Relaxed structures: I-42d SiO2(101) on R-3 MgTiO3(0001)

2 cells of SiO2(101) on 2 of MgTiO3(0001), with [010] along [1-210]; the film is strained by +3.2% and −0.5% in the plane and −0.1% along its normal. The learned potential PET-MAD placed the film on the substrate, for up to three pairs of terminations. DFT then relaxed up to 6 Å on each side of the interface, with the rest of the substrate held and the rest of the film rigid, and the same atoms of each slab alone.

The interface (16 Mg, 88 O, 20 Si and 16 Ti atoms), relaxed in r2SCAN+rVV10:
140
Lattice="5.0446 0 0 0 8.7375 0 0 0 53.76" pbc="T T F"
Mg 2.519 4.367 6.651
Mg 5.042 8.736 6.651
O 1.862 0.048 6.98
O 4.069 1.589 6.979
O 1.63 2.729 6.982
O 4.384 4.417 6.98
O 1.547 5.957 6.979
O 4.152 7.098 6.982
Ti 5.041 2.912 7.804
Ti 2.519 7.28 7.804
Ti 2.519 1.456 8.313
Ti 5.042 5.825 8.313
O 0.848 1.59 9.178
O 3.476 2.838 9.177
O 0.72 4.308 9.177
O 3.37 5.959 9.178
O 0.954 7.207 9.177
O 3.242 8.677 9.177
Mg 0 0.001 10.129
Mg 2.522 4.369 10.129
Mg 0 2.913 10.671
Mg 2.522 7.282 10.671
O 1.538 0.084 11.594
O 4.203 1.29 11.594
O 1.826 2.995 11.594
O 4.061 4.453 11.594
O 1.681 5.659 11.594
O 4.348 7.363 11.594
Ti 2.522 1.456 12.396
Ti 0 5.825 12.396
Ti 0 0 13.01
Ti 2.522 4.369 13.01
O 3.364 0.166 13.812
O 0.984 1.372 13.812
O 3.219 2.83 13.812
O 0.842 4.535 13.812
O 3.506 5.741 13.812
O 0.697 7.199 13.812
Mg 0 2.913 14.708
Mg 2.522 7.281 14.708
Mg 2.522 1.456 15.3
Mg 0 5.825 15.3
O 4.348 1.538 16.196
O 1.538 2.996 16.196
O 4.203 4.203 16.196
O 1.826 5.907 16.196
O 4.061 7.365 16.196
O 1.681 8.572 16.196
Ti 0 0 16.998
Ti 2.522 4.369 16.998
Ti 0 2.913 17.612
Ti 2.522 7.281 17.612
O 0.697 1.374 18.414
O 3.364 3.078 18.414
O 0.984 4.285 18.414
O 3.219 5.743 18.414
O 0.842 7.447 18.414
O 3.506 8.654 18.414
Mg 2.536 1.454 19.34
Mg 5.035 5.831 19.38
Mg 2.524 4.373 19.789
Mg 0.003 0.006 19.921
O 1.846 0.077 20.804
O 4.09 1.567 20.811
O 4.207 7.125 20.824
O 1.713 2.885 20.915
O 4.201 4.434 20.935
O 1.61 5.816 20.916
Ti 2.543 7.315 21.742
Ti 5.034 2.893 21.798
Ti 2.539 1.44 22.211
Ti 5.039 5.864 22.277
Mg 2.532 4.38 22.492
O 0.879 1.596 22.991
O 3.489 2.775 23.039
O 0.679 4.341 23.036
O 0.964 7.229 23.004
O 3.23 8.686 23.012
O 3.397 6.023 23.06
Mg 0.003 0.026 23.644
O 0.041 8.68 25.581
Si 4.809 8.033 26.914
O 3.275 7.523 27.293
O 0.665 6.674 27.378
Si 2.159 6.589 27.838
O 0.128 0.275 28.224
O 2.623 5.14 28.346
O 1.915 7.646 29.646
Si 0.575 0.029 29.707
O 4.243 3.378 29.719
Si 3.041 4.459 29.758
O 1.725 3.855 30.441
O 0.943 1.409 30.455
O 4.449 8.11 30.609
Si 0.432 2.94 30.687
O 3.509 5.719 30.67
Si 3.106 7.263 30.788
O 4.955 3.187 32.208
O 2.433 7.556 32.208
Si 0.411 3.091 33.738
Si 2.933 7.46 33.738
O 1.67 2.079 33.835
O 4.193 6.447 33.835
O 3.443 0.167 34.239
O 0.921 4.536 34.239
O 4.193 2.624 34.638
O 1.671 6.993 34.638
Si 2.933 1.613 34.736
Si 0.411 5.982 34.736
O 2.433 1.522 36.266
O 4.955 5.891 36.266
Si 2.933 1.426 37.796
Si 0.411 5.795 37.796
O 4.193 0.414 37.893
O 1.67 4.783 37.893
O 3.443 2.871 38.297
O 0.921 7.24 38.297
O 1.671 0.959 38.696
O 4.193 5.328 38.696
Si 2.933 4.317 38.794
Si 0.411 8.686 38.794
O 2.433 4.226 40.324
O 4.955 8.595 40.324
Si 0.629 0.116 41.735
Si 3.012 4.445 41.811
O 1.078 1.654 41.867
O 4.37 3.601 41.894
O 1.93 7.958 41.998
O 3.532 5.959 42.113
Si 0.546 2.95 42.689
O 1.818 3.952 42.829
Si 3.138 7.313 42.879
O 4.468 8.494 42.906
O 4.911 2.329 44.043
O 2.842 7.053 44.395
Si 4.909 0.771 44.526
O 1.357 0.341 44.698
O 3.756 0.424 45.54
Si 2.429 8.153 45.622
O 1.907 7.65 46.95

The strained slab of I-42d SiO2(101) alone (40 O and 20 Si atoms), relaxed in r2SCAN+rVV10:
60
Lattice="5.0446 0 0 0 8.7375 0 0 0 34.56" pbc="T T F"
O 0.029 8.636 6.53
Si 4.846 8.113 7.923
O 3.324 7.607 8.438
O 0.695 6.753 8.484
Si 2.181 6.702 8.964
O 0.198 0.384 9.24
O 2.637 5.233 9.449
Si 0.592 0.146 10.735
O 1.914 7.729 10.736
O 4.303 3.497 10.8
Si 3.09 4.568 10.85
O 0.993 1.514 11.5
O 1.788 3.955 11.566
O 4.446 8.257 11.644
O 3.575 5.837 11.743
Si 0.486 3.038 11.766
Si 3.132 7.373 11.854
O 4.988 3.264 13.288
O 2.466 7.633 13.288
Si 0.444 3.168 14.818
Si 2.966 7.537 14.818
O 1.703 2.156 14.915
O 4.226 6.524 14.915
O 3.476 0.244 15.319
O 0.954 4.613 15.319
O 4.226 2.701 15.718
O 1.704 7.07 15.718
Si 2.966 1.69 15.815
Si 0.444 6.059 15.815
O 2.466 1.599 17.346
O 4.988 5.968 17.346
Si 2.966 1.503 18.876
Si 0.444 5.872 18.876
O 4.226 0.491 18.973
O 1.703 4.859 18.973
O 3.476 2.948 19.377
O 0.954 7.317 19.377
O 1.704 1.036 19.776
O 4.226 5.405 19.776
Si 0.444 0.025 19.873
Si 2.966 4.394 19.873
O 2.466 4.303 21.404
O 4.988 8.672 21.404
Si 0.662 0.192 22.815
O 1.111 1.73 22.946
Si 3.045 4.522 22.891
O 4.403 3.678 22.974
O 1.963 8.035 23.078
O 3.565 6.036 23.193
Si 0.579 3.027 23.768
O 1.851 4.029 23.909
Si 3.171 7.39 23.959
O 4.501 8.57 23.986
O 4.944 2.406 25.123
O 2.875 7.13 25.475
Si 4.942 0.848 25.606
O 1.391 0.417 25.777
O 3.789 0.5 26.62
Si 2.462 8.23 26.702
O 1.94 7.726 28.029

The interface (16 Mg, 88 O, 20 Si and 16 Ti atoms), relaxed in r2SCAN+rVV10:
140
Lattice="5.0446 0 0 0 8.7375 0 0 0 51.2" pbc="T T F"
Mg 2.519 4.367 6.784
Mg 5.042 8.736 6.784
O 1.862 0.048 7.114
O 4.069 1.589 7.113
O 1.63 2.729 7.116
O 4.384 4.417 7.114
O 1.547 5.957 7.113
O 4.152 7.098 7.116
Ti 5.041 2.912 7.938
Ti 2.519 7.28 7.938
Ti 2.519 1.456 8.447
Ti 5.042 5.825 8.447
O 0.848 1.59 9.312
O 3.476 2.838 9.311
O 0.72 4.308 9.31
O 3.37 5.959 9.312
O 0.954 7.207 9.311
O 3.242 8.677 9.31
Mg 0 0.001 10.262
Mg 2.522 4.369 10.262
Mg 0 2.913 10.804
Mg 2.522 7.282 10.804
O 1.538 0.084 11.728
O 4.203 1.29 11.728
O 1.826 2.995 11.728
O 4.061 4.453 11.728
O 1.681 5.659 11.728
O 4.348 7.363 11.728
Ti 2.522 1.456 12.53
Ti 0 5.825 12.53
Ti 0 0 13.144
Ti 2.522 4.369 13.144
O 3.364 0.166 13.946
O 0.984 1.372 13.946
O 3.219 2.83 13.946
O 0.842 4.535 13.946
O 3.506 5.741 13.946
O 0.697 7.199 13.946
Mg 0 2.913 14.842
Mg 2.522 7.281 14.842
Mg 2.522 1.456 15.433
Mg 0 5.825 15.433
O 4.348 1.538 16.329
O 1.538 2.996 16.329
O 4.203 4.203 16.329
O 1.826 5.907 16.329
O 4.061 7.365 16.329
O 1.681 8.572 16.329
Ti 0 0 17.131
Ti 2.522 4.369 17.131
Ti 0 2.913 17.745
Ti 2.522 7.281 17.745
O 0.697 1.374 18.547
O 3.364 3.078 18.547
O 0.984 4.285 18.547
O 3.219 5.743 18.547
O 0.842 7.447 18.547
O 3.506 8.654 18.547
Mg 2.523 1.452 19.423
Mg 0.003 5.828 19.453
Mg 0.025 0.012 20.01
Mg 2.494 4.36 20.069
O 1.811 0.006 20.94
O 4.044 1.51 20.878
O 1.614 2.71 20.893
O 4.345 4.464 20.956
O 4.252 7.158 20.972
O 1.529 5.953 21.067
Ti 4.979 2.83 21.8
Ti 2.669 7.29 21.819
Ti 2.438 1.432 22.259
Ti 5.033 5.684 22.352
O 3.414 2.796 22.97
O 0.801 1.557 23.088
O 0.68 4.253 23.12
O 3.361 5.926 23.102
O 3.148 8.649 23.111
O 0.797 7.052 23.847
Mg 4.877 0.137 23.927
Mg 2.502 4.326 23.855
O 3.057 3.402 25.445
Si 1.046 6.66 25.438
O 4.02 0.799 25.74
O 1.505 5.136 25.661
O 4.655 7.025 26.141
O 2.115 7.707 26.109
Si 4.01 2.386 26.315
O 0.529 2.74 26.305
Si 3.589 8.157 26.579
Si 1.832 3.684 26.701
O 2.979 2.599 27.554
O 1.324 4.445 28.073
O 3.695 8.543 28.12
Si 1.72 4.38 29.636
Si 4.223 8.73 29.643
O 0.44 1.004 29.73
O 2.965 5.403 29.769
O 2.219 2.927 30.145
O 4.741 7.295 30.145
O 2.969 0.469 30.544
O 0.446 4.838 30.544
Si 1.708 1.481 30.642
Si 4.231 5.849 30.642
O 1.208 1.572 32.172
O 3.731 5.94 32.172
Si 1.709 1.667 33.702
Si 4.231 6.036 33.702
O 2.968 2.68 33.799
O 0.446 7.048 33.799
O 2.219 0.223 34.203
O 4.741 4.591 34.203
O 0.446 2.134 34.602
O 2.969 6.503 34.602
Si 4.231 3.146 34.7
Si 1.708 7.514 34.7
O 3.731 3.236 36.23
O 1.208 7.605 36.23
Si 4.231 3.332 37.76
Si 1.709 7.701 37.76
O 0.446 4.345 37.857
O 2.968 8.713 37.857
O 4.741 1.887 38.261
O 2.219 6.256 38.261
O 2.969 3.799 38.661
O 0.446 8.168 38.661
Si 4.231 0.442 38.758
Si 1.708 4.81 38.758
O 3.748 0.44 40.298
O 1.225 4.912 40.31
Si 4.231 0.594 41.835
Si 1.715 4.716 41.83
O 0.516 1.462 41.903
O 2.86 5.88 42.119
O 2.282 3.315 42.219
O 4.749 7.778 42.301
Si 4.347 6.286 42.374
O 0.398 5.211 42.707
O 2.974 0.906 42.755
Si 1.695 1.93 42.998
O 1.178 2.177 44.422

The strained slab of I-42d SiO2(101) alone (40 O and 20 Si atoms), relaxed in r2SCAN+rVV10:
60
Lattice="5.0446 0 0 0 8.7375 0 0 0 33.6" pbc="T T F"
O 2.497 2.154 6.825
Si 3.519 1.534 7.986
O 5.02 2.152 7.993
Si 1.475 2.771 7.987
O 1.345 4.395 7.967
O 3.647 8.648 7.958
O 4.967 6.479 8.992
Si 1.221 5.524 9.142
O 2.442 6.568 9.143
Si 3.735 7.52 9.138
O 2.499 2.155 9.162
O 1.183 4.587 10.47
O 3.805 8.472 10.452
Si 1.704 4.393 11.993
Si 4.227 8.726 11.988
O 0.429 1.016 12.097
O 2.977 5.379 12.104
O 2.214 2.925 12.496
O 4.736 7.294 12.496
O 2.964 0.468 12.896
O 0.441 4.837 12.896
Si 1.703 1.479 12.993
Si 4.226 5.848 12.993
O 1.203 1.57 14.524
O 3.726 5.939 14.524
Si 1.704 1.666 16.053
Si 4.226 6.035 16.053
O 2.963 2.679 16.151
O 0.441 7.047 16.151
O 2.214 0.221 16.555
O 4.736 4.59 16.555
O 0.441 2.133 16.954
O 2.964 6.502 16.954
Si 4.226 3.144 17.051
Si 1.703 7.513 17.051
O 3.726 3.235 18.582
O 1.203 7.604 18.582
Si 4.226 3.331 20.112
Si 1.704 7.7 20.112
O 0.441 4.343 20.209
O 2.963 8.712 20.209
O 4.736 1.886 20.613
O 2.214 6.255 20.613
O 2.964 3.798 21.012
O 0.441 8.167 21.012
Si 4.226 0.44 21.109
Si 1.703 4.809 21.109
O 3.743 0.439 22.65
O 1.22 4.911 22.662
Si 4.226 0.593 24.186
Si 1.71 4.714 24.181
O 0.511 1.46 24.255
O 2.856 5.879 24.47
O 2.277 3.314 24.57
Si 4.342 6.285 24.725
O 4.744 7.777 24.653
O 2.969 0.905 25.106
O 0.393 5.21 25.058
Si 1.69 1.929 25.349
O 1.173 2.176 26.773
